Relaxed structures from a DFT study of the aqueous cleavage of the Si-N bond of Si(OPO(OH)2)(OH)2-NHSiH3 (a cluster model of nitride in phosphoric acid) by HF2⁻; 3 further explicit waters

They can include metastable forms and fragments. Learned potentials proposed many of the starting structures.

The reactants' complex (2 F, 15 H, 1 N, 9 O, 1 P and 2 Si atoms, charge -1, singlet), relaxed in B3LYP-D4 in a continuum of water:
30
pbc="F F F"
O 0.11 0.169 3.493
P 0.26 0.703 2.125
O 1.777 0.816 1.726
O -0.42 2.101 1.951
O -0.422 -0.191 1.02
Si -0.213 -1.502 0.023
O 1.06 -2.394 0.505
O -0.009 -0.949 -1.503
N -1.682 -2.328 0.184
Si -3.097 -1.809 1.049
F 3.407 -1.797 -0.691
F 2.434 -0.26 -2.122
O 2.261 1.87 -0.608
O -1.738 1.199 -1.995
O -0.292 2.951 -0.448
H -2.572 0.954 -1.564
H -0.413 2.473 0.983
H 1.954 -2.227 0.127
H 0.896 -0.668 -1.806
H -1.78 -3.2 -0.337
H -3.595 -0.5 0.555
H -2.838 -1.673 2.504
H -4.141 -2.84 0.834
H -0.858 2.362 -1.009
H 3.016 -1.096 -1.366
H 1.987 1.24 0.827
H 3.065 2.408 -0.672
H -1.164 0.406 -1.897
H 2.377 1.115 -1.244
H 0.63 2.667 -0.644

The products' complex (2 F, 15 H, 1 N, 9 O, 1 P and 2 Si atoms, charge -1, singlet), relaxed in B3LYP-D4 in a continuum of water:
30
pbc="F F F"
O 0.598 -1.183 -0.403
P 0.982 -1.33 1.06
O 2.408 -0.969 1.376
O 0.615 -2.732 1.62
O 0.019 -0.336 1.908
Si -0.774 1.077 1.713
O -2.235 0.897 1.073
O 0.096 2.161 0.883
N 1.485 0.947 -1.782
Si 0.066 1.954 -2.35
F -1.68 -3.255 1.851
F -0.956 1.629 3.218
O -1.584 -1.695 -1.863
O 2.716 1.653 0.767
O -3.049 -1.486 0.461
H 2.107 0.669 -2.551
H -0.475 -2.979 1.719
H -2.572 -0.038 0.853
H 1.089 2.11 0.946
H 1.159 0.054 -1.288
H 0.355 3.352 -1.988
H -1.137 1.415 -1.702
H 0.029 1.764 -3.814
H 2.075 1.423 -1.074
H -1.52 -2.599 -2.205
H -0.759 -1.559 -1.327
H 2.738 0.698 1.051
H 3.416 2.11 1.256
H -2.569 -2.15 1.025
H -2.643 -1.603 -0.432

An intermediate (2 F, 15 H, 1 N, 9 O, 1 P and 2 Si atoms, charge -1, singlet), relaxed in B3LYP-D4 in a continuum of water:
30
pbc="F F F"
O 0.428 -3.096 0.674
P 1.1 -1.698 0.367
O 2.492 -1.798 0.965
O 1.013 -1.336 -1.09
O 0.285 -0.645 1.225
Si -0.839 0.593 1.087
O -2.117 0.408 0.019
O -0.504 2.009 1.893
N 0.147 1.349 -0.42
Si -0.673 2.581 -1.436
F -1.747 -0.026 2.384
F 4.02 0.006 1.045
O -1.925 -3.451 -0.422
O -1.545 -1.365 -2.119
O 2.668 2.329 0.637
H 1.038 1.732 -0.04
H -0.583 -1.382 -1.9
H -2.927 0.059 0.421
H -0.878 2.054 2.784
H 0.446 0.548 -1.004
H 0.379 3.448 -2.015
H -1.404 1.882 -2.51
H -1.579 3.382 -0.593
H 3.177 1.506 0.814
H 3.323 -0.796 0.999
H -0.48 -3.25 0.251
H -1.895 -2.752 -1.128
H -1.886 -0.68 -1.506
H -1.993 -4.295 -0.894
H 2.46 2.682 1.515

An intermediate (2 F, 15 H, 1 N, 9 O, 1 P and 2 Si atoms, charge -1, singlet), relaxed in B3LYP-D4 in a continuum of water:
30
pbc="F F F"
O 1.913 0.746 -1.498
P 0.75 -0.204 -1.365
O 1.206 -1.677 -1.069
O 0.042 -0.269 -2.761
O -0.236 0.255 -0.288
Si -1.474 -0.187 0.964
O -0.216 -0.433 2.064
O -1.92 -1.528 0.036
N -2.188 1.364 0.716
Si -1.696 2.607 -0.375
F -2.643 -0.596 2.169
F 3.104 1.769 0.3
O -2.332 -1.268 -2.604
O 1.923 -1.964 1.36
O 4.106 -0.337 1.735
H 1.55 -1.835 -0.107
H -0.902 -0.659 -2.76
H -0.538 -0.678 2.944
H -2.602 -2.068 0.463
H -3.003 1.572 1.289
H -2.657 3.73 -0.193
H -1.75 2.21 -1.806
H -0.336 3.143 -0.11
H 3.821 0.453 1.225
H -3.007 -0.59 -2.764
H -2.305 -1.386 -1.618
H 1.181 -1.421 1.727
H 2.737 -1.423 1.511
H 2.57 1.325 -0.465
H 4.901 -0.653 1.28
